Relaxed structures from a DFT study of Mg on Zn's site at the I1 stacking fault on (0001) in ZnO (P63mc)

They can include metastable forms and reference structures, such as a clean host or a free molecule. Learned potentials proposed many of the starting structures, and made any amorphous part.

A guest at one site (MgO108Zn107), relaxed in r2SCAN:
216
Lattice="9.7068 -5.6042 0 0 11.2085 0 -1.6178 0.934 23.4646" pbc="T T T"
O 4.853 -2.803 1.971
O 8.089 -2.803 1.972
O -0.001 0 1.972
O 3.235 0 1.972
O 6.471 -0.001 1.971
O 1.617 2.802 1.972
O 4.852 2.801 1.972
O 8.089 2.802 1.971
O 0 5.603 1.972
O 3.234 5.603 1.972
O 6.47 5.604 1.971
O 1.617 8.406 1.971
Zn 6.471 -3.737 2.599
Zn 1.617 -0.934 2.6
Zn 4.853 -0.934 2.599
Zn 8.089 -0.935 2.6
Zn 0 1.868 2.603
Zn 3.234 1.868 2.603
Zn 6.471 1.867 2.599
Zn 1.617 4.669 2.603
Zn 4.853 4.67 2.6
Zn 8.088 4.67 2.599
Zn 0 7.472 2.599
Zn 3.235 7.472 2.6
O 6.471 -3.737 4.577
O 1.618 -0.934 4.577
O 4.853 -0.934 4.577
O 8.089 -0.934 4.577
O 0.002 1.869 4.581
O 3.234 1.869 4.581
O 6.471 1.868 4.577
O 1.618 4.668 4.581
O 4.853 4.67 4.577
O 8.089 4.67 4.577
O 0 7.472 4.577
O 3.235 7.472 4.577
Zn 4.853 -2.802 5.205
Zn 8.089 -2.802 5.206
Zn 0 -0.001 5.206
Zn 3.235 -0.001 5.206
Zn 6.471 0 5.206
Zn 1.618 2.802 5.219
Zn 4.854 2.802 5.206
Zn 8.089 2.802 5.205
Zn -0.001 5.604 5.206
Zn 3.236 5.604 5.206
Zn 6.471 5.604 5.206
Zn 1.618 8.406 5.206
O 4.853 -2.802 7.182
O 8.087 -2.802 7.184
O 3.237 -0.002 7.184
O 6.472 -0.001 7.184
O 1.618 2.802 7.199
O 4.855 2.802 7.184
O 8.089 2.802 7.182
O -0.001 5.606 7.184
O 3.237 5.606 7.184
O 6.47 5.604 7.183
O 1.618 8.407 7.184
O -0.001 11.206 7.184
Zn 1.618 -0.934 7.814
Zn 4.855 -0.935 7.813
Zn 8.089 -0.935 7.814
Zn -0.008 1.863 7.817
Zn 3.243 1.863 7.817
Zn 6.473 1.867 7.813
Zn 1.618 4.679 7.817
Zn 4.853 4.67 7.814
Zn 8.087 4.669 7.813
Zn 0 7.474 7.813
Zn 3.236 7.474 7.812
Zn 6.469 7.471 7.813
O 1.618 -0.93 9.791
O 4.857 -0.935 9.79
O 8.092 -0.936 9.791
O 0.004 1.87 9.793
O 3.231 1.87 9.793
O 6.474 1.866 9.79
O 1.618 4.665 9.793
O 4.85 4.668 9.791
O 8.086 4.669 9.79
O 0.001 7.475 9.79
O 3.235 7.475 9.79
O 6.469 7.47 9.79
Zn 4.853 -2.802 10.422
Zn 8.088 -2.808 10.418
Zn 3.242 0.002 10.418
Zn 6.475 -0.002 10.421
Mg 1.618 2.802 10.408
Zn 4.855 2.796 10.418
Zn 8.089 2.802 10.422
Zn 0.005 5.608 10.418
Zn 3.231 5.608 10.418
Zn 6.468 5.602 10.421
Zn 1.618 8.411 10.421
Zn -0.006 11.21 10.418
O 4.853 -2.803 12.404
O 8.09 -2.802 12.403
O 0 0.001 12.403
O 3.234 0.001 12.403
O 6.471 -0.001 12.403
O 1.617 2.802 12.382
O 4.852 2.802 12.403
O 8.088 2.802 12.404
O 0 5.603 12.403
O 3.234 5.603 12.403
O 6.47 5.604 12.404
O 1.617 8.406 12.403
Zn 8.088 -4.671 13.032
Zn 3.235 -1.867 13.033
Zn 6.472 -1.869 13.033
Zn 1.617 0.941 13.034
Zn 4.853 0.934 13.033
Zn 8.09 0.933 13.033
Zn 0.006 3.732 13.034
Zn 3.229 3.732 13.034
Zn 6.469 3.735 13.033
Zn 1.617 6.538 13.033
Zn 4.852 6.537 13.033
Zn 0 9.342 13.033
O 8.088 -4.671 15.01
O 3.235 -1.868 15.01
O 6.471 -1.869 15.01
O 1.617 0.935 15.01
O 4.853 0.934 15.01
O 8.088 0.933 15.01
O 0 3.735 15.01
O 3.234 3.735 15.01
O 6.47 3.736 15.01
O 1.617 6.538 15.01
O 4.853 6.538 15.01
O -0.001 9.34 15.01
Zn 4.853 -2.803 15.639
Zn 8.088 -2.803 15.639
Zn -0.001 0 15.639
Zn 3.235 0 15.639
Zn 6.47 0 15.639
Zn 1.617 2.802 15.642
Zn 4.853 2.802 15.639
Zn 8.088 2.802 15.639
Zn -0.001 5.604 15.639
Zn 3.235 5.604 15.639
Zn 6.471 5.604 15.639
Zn 1.617 8.406 15.639
O 4.853 -2.803 17.617
O 8.088 -2.803 17.616
O 0 0 17.617
O 3.235 0 17.617
O 6.47 0 17.617
O 1.617 2.802 17.618
O 4.853 2.802 17.617
O 8.088 2.802 17.616
O -0.001 5.603 17.616
O 3.235 5.603 17.616
O 6.471 5.604 17.617
O 1.617 8.406 17.617
Zn 8.088 -4.671 18.245
Zn 3.235 -1.869 18.245
Zn 6.471 -1.869 18.245
Zn 1.617 0.933 18.246
Zn 4.853 0.934 18.246
Zn 8.088 0.934 18.245
Zn -0.001 3.736 18.246
Zn 3.235 3.736 18.246
Zn 6.471 3.736 18.245
Zn 1.617 6.538 18.245
Zn 4.853 6.538 18.245
Zn -0.001 9.34 18.245
O 8.088 -4.671 20.223
O 3.235 -1.869 20.223
O 6.47 -1.869 20.223
O 1.617 0.933 20.224
O 4.853 0.933 20.223
O 8.088 0.933 20.223
O -0.001 3.736 20.223
O 3.235 3.736 20.224
O 6.47 3.735 20.223
O 1.617 6.538 20.223
O 4.853 6.538 20.223
O -0.001 9.34 20.223
Zn 4.853 -2.803 20.852
Zn 8.088 -2.803 20.852
Zn 3.235 -0.001 20.852
Zn 6.471 -0.001 20.852
Zn 1.617 2.802 20.852
Zn 4.853 2.801 20.852
Zn 8.088 2.801 20.852
Zn -0.001 5.604 20.852
Zn 3.235 5.604 20.852
Zn 6.471 5.604 20.852
Zn 1.617 8.406 20.852
Zn -0.001 11.208 20.852
O 4.853 -2.802 22.829
O 8.089 -2.803 22.83
O -0.001 0 22.83
O 3.235 0 22.83
O 6.471 -0.001 22.83
O 1.617 2.802 22.83
O 4.853 2.802 22.83
O 8.088 2.801 22.83
O -0.001 5.604 22.83
O 3.235 5.604 22.83
O 6.471 5.604 22.829
O 1.617 8.405 22.83
Zn 3.235 -1.869 23.458
Zn 6.471 -1.869 23.459
Zn -1.618 0.934 23.459
Zn 1.617 0.934 23.459
Zn 4.853 0.933 23.458
Zn -0.001 3.736 23.459
Zn 3.235 3.735 23.459
Zn 6.471 3.736 23.458
Zn -1.618 6.537 23.459
Zn 1.617 6.538 23.459
Zn 4.853 6.538 23.458
Zn -0.001 9.34 23.458

A guest at one site (MgO108Zn107), relaxed in r2SCAN:
216
Lattice="9.7068 -5.6042 0 0 11.2085 0 -1.6178 0.934 23.4646" pbc="T T T"
O 4.853 -2.802 1.971
O 8.089 -2.802 1.971
O 0 0 1.971
O 3.236 0 1.971
O 6.471 0 1.971
O 1.618 2.802 1.971
O 4.853 2.802 1.971
O 8.089 2.802 1.971
O 0 5.604 1.971
O 3.236 5.604 1.971
O 6.471 5.604 1.971
O 1.618 8.406 1.971
Zn 6.471 -3.736 2.6
Zn 1.618 -0.934 2.6
Zn 4.853 -0.934 2.6
Zn 8.089 -0.934 2.6
Zn 0 1.868 2.6
Zn 3.236 1.868 2.599
Zn 6.471 1.868 2.6
Zn 1.618 4.67 2.6
Zn 4.853 4.67 2.6
Zn 8.089 4.67 2.6
Zn 0 7.472 2.6
Zn 3.236 7.472 2.6
O 6.472 -3.736 4.577
O 1.618 -0.934 4.577
O 4.854 -0.934 4.577
O 8.089 -0.934 4.577
O 0 1.868 4.577
O 3.236 1.868 4.577
O 6.471 1.868 4.577
O 1.618 4.67 4.577
O 4.853 4.67 4.577
O 8.089 4.67 4.577
O 0 7.472 4.577
O 3.236 7.472 4.577
Zn 4.854 -2.802 5.206
Zn 8.09 -2.803 5.206
Zn 0 0 5.206
Zn 3.236 0 5.206
Zn 6.472 0 5.206
Zn 1.618 2.802 5.206
Zn 4.853 2.802 5.206
Zn 8.089 2.802 5.206
Zn 0 5.604 5.206
Zn 3.236 5.604 5.206
Zn 6.471 5.604 5.206
Zn 1.618 8.407 5.206
O 4.854 -2.803 7.183
O 8.09 -2.803 7.184
O 0 0 7.184
O 3.236 0 7.184
O 6.472 0 7.183
O 1.618 2.802 7.184
O 4.853 2.801 7.184
O 8.089 2.802 7.183
O 0 5.605 7.183
O 3.236 5.605 7.183
O 6.471 5.604 7.184
O 1.618 8.407 7.184
Zn 6.472 -3.737 7.812
Zn 1.618 -0.933 7.815
Zn 4.854 -0.934 7.812
Zn 8.09 -0.935 7.812
Zn 0.001 1.867 7.815
Zn 3.235 1.867 7.815
Zn 6.471 1.868 7.812
Zn 1.618 4.67 7.812
Zn 4.853 4.67 7.812
Zn 8.089 4.67 7.812
Zn 0 7.473 7.812
Zn 3.236 7.473 7.812
O 6.473 -3.737 9.79
O 1.618 -0.932 9.791
O 4.855 -0.935 9.789
O 8.091 -0.935 9.79
O 0.002 1.867 9.791
O 3.234 1.867 9.791
O 6.47 1.867 9.79
O 1.618 4.672 9.789
O 4.852 4.669 9.79
O 8.088 4.669 9.789
O 0 7.474 9.79
O 3.236 7.474 9.79
Zn 4.855 -2.803 10.419
Zn 8.091 -2.803 10.421
Zn 3.241 -0.003 10.424
Zn 6.473 -0.001 10.419
Zn 1.618 2.808 10.424
Zn 4.852 2.801 10.421
Zn 8.088 2.801 10.419
Zn 0 5.606 10.419
Zn 3.236 5.606 10.419
Zn 6.47 5.603 10.419
Zn 1.618 8.408 10.421
Zn -0.004 11.206 10.424
O 4.857 -2.803 12.402
O 8.093 -2.804 12.404
O 0.009 0.005 12.406
O 3.227 0.005 12.407
O 6.474 -0.002 12.402
O 1.618 2.792 12.406
O 4.85 2.8 12.404
O 8.086 2.801 12.402
O 0.001 5.607 12.402
O 3.235 5.607 12.402
O 6.469 5.602 12.402
O 1.618 8.41 12.404
Zn 3.242 -1.865 13.028
Zn 6.476 -1.871 13.033
Mg 1.618 0.934 13.04
Zn 4.854 0.926 13.028
Zn 8.089 0.934 13.033
Zn 0.007 3.74 13.028
Zn 3.23 3.74 13.028
Zn 6.467 3.734 13.033
Zn 1.618 6.543 13.033
Zn 4.854 6.538 13.033
Zn 8.089 6.531 13.028
Zn -0.006 9.344 13.028
O 8.091 -4.672 15.009
O 3.236 -1.866 15.009
O 6.471 -1.868 15.01
O 1.618 0.934 15.004
O 4.852 0.933 15.009
O 8.089 0.934 15.01
O 0.002 3.735 15.009
O 3.234 3.735 15.009
O 6.471 3.736 15.01
O 1.618 6.538 15.01
O 4.854 6.538 15.01
O 0 9.342 15.009
Zn 4.853 -2.802 15.638
Zn 8.09 -2.803 15.636
Zn 0.004 0.002 15.645
Zn 3.232 0.002 15.645
Zn 6.47 0 15.638
Zn 1.618 2.798 15.645
Zn 4.853 2.801 15.636
Zn 8.09 2.803 15.638
Zn 0 5.603 15.638
Zn 3.235 5.603 15.638
Zn 6.473 5.604 15.638
Zn 1.618 8.407 15.636
O 4.853 -2.802 17.616
O 8.089 -2.802 17.615
O 0 0 17.62
O 3.236 0 17.62
O 6.471 0 17.616
O 1.618 2.802 17.62
O 4.853 2.802 17.615
O 8.089 2.802 17.616
O 0 5.604 17.616
O 3.236 5.604 17.616
O 6.472 5.604 17.616
O 1.618 8.407 17.615
Zn 8.088 -4.67 18.246
Zn 6.472 -1.868 18.244
Zn 1.618 0.934 18.249
Zn 4.854 0.934 18.246
Zn 8.089 0.934 18.244
Zn -0.001 3.736 18.246
Zn 3.237 3.736 18.246
Zn 6.471 3.736 18.244
Zn 1.618 6.538 18.244
Zn 4.854 6.538 18.244
Zn 0 9.339 18.246
Zn 3.236 9.339 18.246
O 8.089 -4.67 20.223
O 3.236 -1.869 20.223
O 6.471 -1.868 20.222
O 1.618 0.934 20.225
O 4.854 0.934 20.223
O 8.089 0.934 20.222
O 0 3.736 20.223
O 3.236 3.736 20.223
O 6.471 3.736 20.222
O 1.618 6.538 20.222
O 4.853 6.538 20.222
O 0 9.34 20.223
Zn 4.854 -2.803 20.851
Zn 8.089 -2.802 20.852
Zn -0.001 -0.001 20.852
Zn 3.236 -0.001 20.852
Zn 6.472 -0.001 20.851
Zn 1.618 2.802 20.852
Zn 4.854 2.802 20.852
Zn 8.089 2.802 20.851
Zn 0 5.604 20.851
Zn 3.236 5.604 20.851
Zn 6.471 5.604 20.851
Zn 1.618 8.406 20.852
O 4.854 -2.802 22.829
O 8.089 -2.802 22.829
O 0 0 22.83
O 3.236 0 22.83
O 6.471 0 22.829
O 1.618 2.802 22.83
O 4.854 2.802 22.829
O 8.089 2.802 22.829
O 0 5.604 22.829
O 3.236 5.604 22.829
O 6.471 5.604 22.829
O 1.618 8.406 22.829
Zn 3.236 -1.869 23.458
Zn 6.471 -1.868 23.458
Zn -1.618 0.934 23.458
Zn 1.618 0.934 23.458
Zn 4.854 0.934 23.458
Zn 0 3.736 23.458
Zn 3.236 3.736 23.458
Zn 6.471 3.736 23.458
Zn -1.618 6.538 23.458
Zn 1.618 6.538 23.458
Zn 4.853 6.538 23.458
Zn 0 9.34 23.458

A guest at one site (MgO108Zn107), relaxed in r2SCAN:
216
Lattice="9.7068 -5.6042 0 0 11.2085 0 -1.6178 0.934 23.4646" pbc="T T T"
O 4.853 -2.802 1.97
O 8.089 -2.802 1.97
O 0 0 1.97
O 3.236 0.002 1.974
O 6.471 0 1.97
O 1.62 2.801 1.974
O 4.852 2.801 1.974
O 8.089 2.802 1.97
O 0 5.604 1.97
O 3.236 5.604 1.97
O 6.471 5.604 1.97
O 1.618 8.406 1.97
Zn 6.471 -3.736 2.598
Zn 1.618 -0.934 2.6
Zn 4.854 -0.934 2.6
Zn 8.089 -0.934 2.599
Zn 0 1.868 2.599
Zn 3.236 1.868 2.612
Zn 6.471 1.868 2.599
Zn 1.618 4.67 2.6
Zn 4.853 4.67 2.599
Zn 8.089 4.67 2.599
Zn 0 7.472 2.598
Zn 3.236 7.472 2.599
O 6.471 -3.736 4.575
O 4.855 -0.936 4.577
O 8.088 -0.933 4.576
O -0.002 1.868 4.577
O 3.236 1.868 4.592
O 6.473 1.868 4.577
O 1.617 4.672 4.577
O 4.855 4.672 4.577
O 8.09 4.671 4.576
O 0 7.472 4.575
O 3.236 7.471 4.576
O 1.617 10.273 4.577
Zn 8.087 -2.801 5.205
Zn 0.001 0 5.207
Zn 3.236 -0.009 5.21
Zn 6.471 0 5.207
Zn 1.61 2.807 5.21
Zn 4.861 2.807 5.21
Zn 8.091 2.803 5.205
Zn -0.002 5.605 5.205
Zn 3.236 5.604 5.207
Zn 6.473 5.605 5.205
Zn 1.618 8.404 5.205
Zn 4.854 8.404 5.205
O 8.086 -2.8 7.182
O 0.004 0.002 7.184
O 3.236 0.005 7.187
O 6.468 0.002 7.185
O 1.623 2.799 7.187
O 4.849 2.799 7.187
O 8.092 2.805 7.182
O -0.003 5.606 7.182
O 3.236 5.6 7.184
O 6.475 5.606 7.182
O 1.619 8.403 7.182
O 4.853 8.403 7.182
Zn 6.471 -3.736 7.814
Zn 4.848 -0.939 7.809
Zn 8.085 -0.932 7.813
Zn -0.002 1.875 7.809
Mg 3.236 1.868 7.802
Zn 6.473 1.875 7.809
Zn 1.611 4.668 7.809
Zn 4.86 4.668 7.809
Zn 8.093 4.673 7.813
Zn 0 7.472 7.814
Zn 3.236 7.468 7.813
Zn 1.623 10.269 7.809
O 6.471 -3.736 9.791
O 1.619 -0.933 9.789
O 4.852 -0.933 9.789
O 8.089 -0.934 9.79
O 0.001 1.869 9.789
O 3.236 1.868 9.771
O 6.47 1.869 9.789
O 1.618 4.669 9.789
O 4.854 4.669 9.789
O 8.089 4.67 9.79
O 0 7.472 9.791
O 3.236 7.472 9.79
Zn 4.853 -2.801 10.42
Zn 8.09 -2.802 10.42
Zn 0.001 0 10.418
Zn 3.236 0.007 10.421
Zn 6.471 0 10.418
Zn 1.624 2.799 10.421
Zn 4.847 2.799 10.421
Zn 8.088 2.802 10.42
Zn 0.001 5.603 10.42
Zn 3.236 5.604 10.418
Zn 6.47 5.603 10.42
Zn 1.618 8.408 10.42
O 4.853 -2.802 12.403
O 8.089 -2.802 12.403
O 0 0 12.402
O 3.236 0.001 12.403
O 6.471 0 12.401
O 1.618 2.802 12.403
O 4.853 2.802 12.403
O 8.089 2.802 12.403
O 0 5.604 12.403
O 3.236 5.604 12.402
O 6.471 5.604 12.403
O 1.618 8.407 12.403
Zn 8.089 -4.671 13.031
Zn 3.236 -1.868 13.032
Zn 6.471 -1.868 13.031
Zn 1.617 0.934 13.033
Zn 4.854 0.934 13.033
Zn 8.089 0.934 13.031
Zn 0 3.736 13.032
Zn 3.236 3.737 13.033
Zn 6.471 3.736 13.032
Zn 1.618 6.538 13.031
Zn 4.853 6.538 13.031
Zn 0 9.341 13.031
O 8.089 -4.67 15.009
O 3.235 -1.868 15.01
O 6.471 -1.868 15.009
O 1.618 0.934 15.01
O 4.853 0.934 15.01
O 8.089 0.934 15.009
O 0 3.736 15.01
O 3.235 3.736 15.01
O 6.471 3.736 15.01
O 1.618 6.538 15.009
O 4.853 6.538 15.01
O 0 9.34 15.01
Zn 4.853 -2.802 15.638
Zn 8.089 -2.802 15.638
Zn 0 0 15.639
Zn 3.235 0 15.639
Zn 6.471 0 15.639
Zn 1.618 2.802 15.639
Zn 4.853 2.802 15.639
Zn 8.089 2.802 15.638
Zn 0 5.604 15.638
Zn 3.235 5.604 15.639
Zn 6.471 5.604 15.638
Zn 1.618 8.406 15.638
O 4.853 -2.802 17.616
O 8.089 -2.802 17.616
O 0 0 17.616
O 3.236 0 17.616
O 6.471 0 17.616
O 1.618 2.802 17.616
O 4.853 2.802 17.616
O 8.089 2.802 17.616
O 0 5.604 17.616
O 3.236 5.604 17.616
O 6.471 5.604 17.616
O 1.618 8.406 17.616
Zn 8.089 -4.67 18.245
Zn 3.236 -1.868 18.245
Zn 6.471 -1.868 18.245
Zn 1.618 0.934 18.245
Zn 4.853 0.934 18.245
Zn 8.089 0.934 18.245
Zn 0 3.736 18.245
Zn 3.236 3.736 18.245
Zn 6.471 3.736 18.245
Zn 1.618 6.538 18.245
Zn 4.853 6.538 18.245
Zn 0 9.34 18.245
O 8.089 -4.67 20.223
O 3.236 -1.868 20.223
O 6.471 -1.868 20.223
O 1.618 0.934 20.223
O 4.853 0.934 20.223
O 8.089 0.934 20.223
O 0 3.736 20.222
O 3.235 3.736 20.223
O 6.471 3.736 20.223
O 1.618 6.538 20.223
O 4.853 6.538 20.223
O 0 9.341 20.223
Zn 4.853 -2.802 20.851
Zn 8.089 -2.802 20.852
Zn 0 0 20.852
Zn 3.235 0 20.852
Zn 6.471 0 20.851
Zn 1.618 2.802 20.852
Zn 4.853 2.802 20.852
Zn 8.089 2.802 20.851
Zn 0 5.604 20.852
Zn 3.235 5.604 20.852
Zn 6.471 5.604 20.851
Zn 1.618 8.406 20.851
O 4.853 -2.802 22.829
O 8.09 -2.802 22.83
O 0.001 0 22.83
O 3.235 0 22.83
O 6.471 0 22.828
O 1.618 2.802 22.83
O 4.853 2.803 22.83
O 8.089 2.802 22.829
O 0 5.603 22.83
O 3.236 5.603 22.83
O 6.472 5.604 22.828
O 1.618 8.406 22.829
Zn 3.236 -1.868 23.457
Zn 6.471 -1.868 23.457
Zn -1.617 0.934 23.458
Zn 1.618 0.935 23.461
Zn 4.853 0.934 23.458
Zn 0.001 3.736 23.461
Zn 3.235 3.736 23.461
Zn 6.471 3.736 23.457
Zn -1.618 6.538 23.457
Zn 1.618 6.538 23.458
Zn 4.854 6.538 23.457
Zn 0 9.34 23.457

A guest at one site (MgO108Zn107), relaxed in r2SCAN:
216
Lattice="9.7068 -5.6042 0 0 11.2085 0 -1.6178 0.934 23.4646" pbc="T T T"
O 4.854 -2.802 1.971
O 8.09 -2.802 1.971
O 0.001 0 1.971
O 3.236 0 1.971
O 6.472 0 1.971
O 1.618 2.802 1.971
O 4.854 2.802 1.972
O 8.089 2.802 1.971
O 0 5.604 1.971
O 3.236 5.604 1.971
O 6.472 5.604 1.971
O 1.618 8.406 1.971
Zn 6.472 -3.736 2.599
Zn 1.618 -0.934 2.6
Zn 4.854 -0.934 2.6
Zn 8.09 -0.934 2.6
Zn 0 1.868 2.6
Zn 3.236 1.868 2.6
Zn 6.472 1.868 2.6
Zn 1.618 4.67 2.6
Zn 4.854 4.67 2.6
Zn 8.09 4.67 2.6
Zn 0 7.472 2.6
Zn 3.236 7.472 2.6
O 6.472 -3.736 4.577
O 1.618 -0.934 4.578
O 4.854 -0.934 4.578
O 8.09 -0.935 4.578
O 0.001 1.868 4.578
O 3.236 1.868 4.578
O 6.471 1.868 4.578
O 1.618 4.67 4.577
O 4.854 4.67 4.578
O 8.09 4.67 4.578
O 0.001 7.472 4.578
O 3.236 7.472 4.578
Zn 4.854 -2.802 5.206
Zn 8.09 -2.803 5.207
Zn 0.001 0 5.207
Zn 3.236 0 5.207
Zn 6.472 0 5.206
Zn 1.618 2.802 5.207
Zn 4.853 2.802 5.207
Zn 8.09 2.802 5.206
Zn 0.001 5.603 5.207
Zn 3.236 5.604 5.207
Zn 6.472 5.604 5.206
Zn 1.618 8.406 5.206
O 4.854 -2.803 7.183
O 8.09 -2.803 7.184
O 0 0.001 7.185
O 3.236 0.001 7.185
O 6.472 -0.001 7.183
O 1.618 2.802 7.185
O 4.853 2.801 7.185
O 8.089 2.802 7.183
O 0.001 5.603 7.185
O 3.235 5.603 7.184
O 6.471 5.604 7.183
O 1.618 8.406 7.183
Zn 6.472 -3.737 7.812
Zn 1.618 -0.934 7.812
Zn 4.854 -0.934 7.812
Zn 8.09 -0.935 7.813
Zn 0.001 1.868 7.816
Zn 3.235 1.868 7.816
Zn 6.471 1.868 7.812
Zn 1.618 4.669 7.816
Zn 4.854 4.67 7.813
Zn 8.089 4.67 7.812
Zn 0.001 7.472 7.812
Zn 3.236 7.472 7.812
O 6.472 -3.736 9.789
O 1.618 -0.935 9.79
O 4.854 -0.934 9.789
O 8.089 -0.934 9.79
O 0.002 1.869 9.794
O 3.234 1.869 9.794
O 6.471 1.868 9.789
O 1.618 4.668 9.794
O 4.854 4.67 9.79
O 8.09 4.67 9.789
O 0 7.472 9.789
O 3.236 7.472 9.789
Zn 4.854 -2.802 10.418
Zn 8.089 -2.802 10.421
Zn 0.001 -0.001 10.42
Zn 3.236 -0.001 10.42
Zn 6.471 0 10.42
Zn 1.618 2.802 10.433
Zn 4.854 2.802 10.42
Zn 8.089 2.802 10.418
Zn 0 5.604 10.42
Zn 3.236 5.604 10.421
Zn 6.472 5.604 10.42
Zn 1.618 8.405 10.419
O 4.854 -2.803 12.401
O 8.087 -2.802 12.403
O 3.237 -0.003 12.403
O 6.47 0 12.402
O 1.618 2.802 12.418
O 4.856 2.802 12.403
O 8.089 2.802 12.401
O -0.001 5.605 12.403
O 3.238 5.606 12.403
O 6.473 5.605 12.402
O 1.618 8.404 12.402
O 0 11.206 12.403
Zn 8.09 -4.67 13.034
Zn 6.47 -1.867 13.032
Zn 1.618 0.925 13.038
Zn 4.853 0.934 13.034
Zn 8.087 0.935 13.032
Zn -0.007 3.74 13.038
Zn 3.244 3.74 13.038
Zn 6.474 3.737 13.032
Zn 1.618 6.537 13.033
Zn 4.856 6.539 13.032
Zn 0.001 9.338 13.032
Zn 3.236 9.337 13.032
O 8.093 -4.669 15.011
O 6.468 -1.866 15.009
O 1.618 0.939 15.014
O 4.85 0.936 15.011
O 8.085 0.935 15.009
O 0.005 3.733 15.014
O 3.231 3.733 15.015
O 6.474 3.738 15.009
O 1.618 6.534 15.011
O 4.857 6.539 15.009
O 0.001 9.336 15.009
O 3.235 9.336 15.009
Zn 4.853 -2.802 15.641
Zn 8.087 -2.796 15.636
Zn 3.23 -0.006 15.636
Zn 6.467 0.002 15.64
Mg 1.618 2.802 15.63
Zn 4.855 2.809 15.636
Zn 8.089 2.802 15.641
Zn -0.007 5.602 15.636
Zn 3.243 5.602 15.636
Zn 6.475 5.606 15.639
Zn 1.618 8.401 15.64
Zn 0.005 11.203 15.636
O 4.854 -2.802 17.618
O 8.091 -2.801 17.616
O 0.002 0 17.616
O 3.235 0 17.616
O 6.472 0 17.617
O 1.618 2.802 17.599
O 4.853 2.803 17.616
O 8.09 2.802 17.618
O 0 5.603 17.616
O 3.236 5.603 17.616
O 6.472 5.604 17.617
O 1.618 8.406 17.617
Zn 8.09 -4.67 18.243
Zn 3.236 -1.867 18.246
Zn 6.473 -1.869 18.245
Zn 1.618 0.94 18.247
Zn 4.853 0.934 18.243
Zn 8.09 0.933 18.245
Zn 0.006 3.733 18.247
Zn 3.231 3.733 18.247
Zn 6.471 3.736 18.246
Zn 1.618 6.537 18.244
Zn 4.853 6.537 18.246
Zn 0.001 9.341 18.246
O 8.09 -4.67 20.222
O 3.236 -1.868 20.223
O 6.472 -1.868 20.223
O 1.618 0.935 20.223
O 4.853 0.934 20.222
O 8.089 0.934 20.223
O 0.001 3.736 20.223
O 3.235 3.736 20.223
O 6.472 3.736 20.223
O 1.618 6.538 20.222
O 4.854 6.538 20.223
O 0.001 9.34 20.223
Zn 4.854 -2.802 20.851
Zn 8.089 -2.802 20.851
Zn 0 0 20.851
Zn 3.236 0 20.851
Zn 6.471 0 20.851
Zn 1.618 2.802 20.854
Zn 4.854 2.802 20.851
Zn 8.089 2.802 20.852
Zn 0 5.604 20.851
Zn 3.236 5.604 20.852
Zn 6.472 5.604 20.851
Zn 1.618 8.406 20.852
O 4.854 -2.802 22.829
O 8.09 -2.802 22.829
O 0.001 0 22.829
O 3.236 0 22.829
O 6.472 0 22.829
O 1.618 2.802 22.831
O 4.854 2.802 22.829
O 8.09 2.802 22.829
O 0.001 5.604 22.829
O 3.236 5.604 22.829
O 6.472 5.604 22.829
O 1.618 8.406 22.829
Zn 3.236 -1.868 23.458
Zn 6.472 -1.868 23.457
Zn -1.617 0.934 23.458
Zn 1.618 0.934 23.458
Zn 4.854 0.934 23.458
Zn 0 3.736 23.458
Zn 3.237 3.736 23.459
Zn 6.472 3.736 23.458
Zn -1.617 6.538 23.458
Zn 1.618 6.538 23.458
Zn 4.854 6.538 23.458
Zn 0.001 9.34 23.458
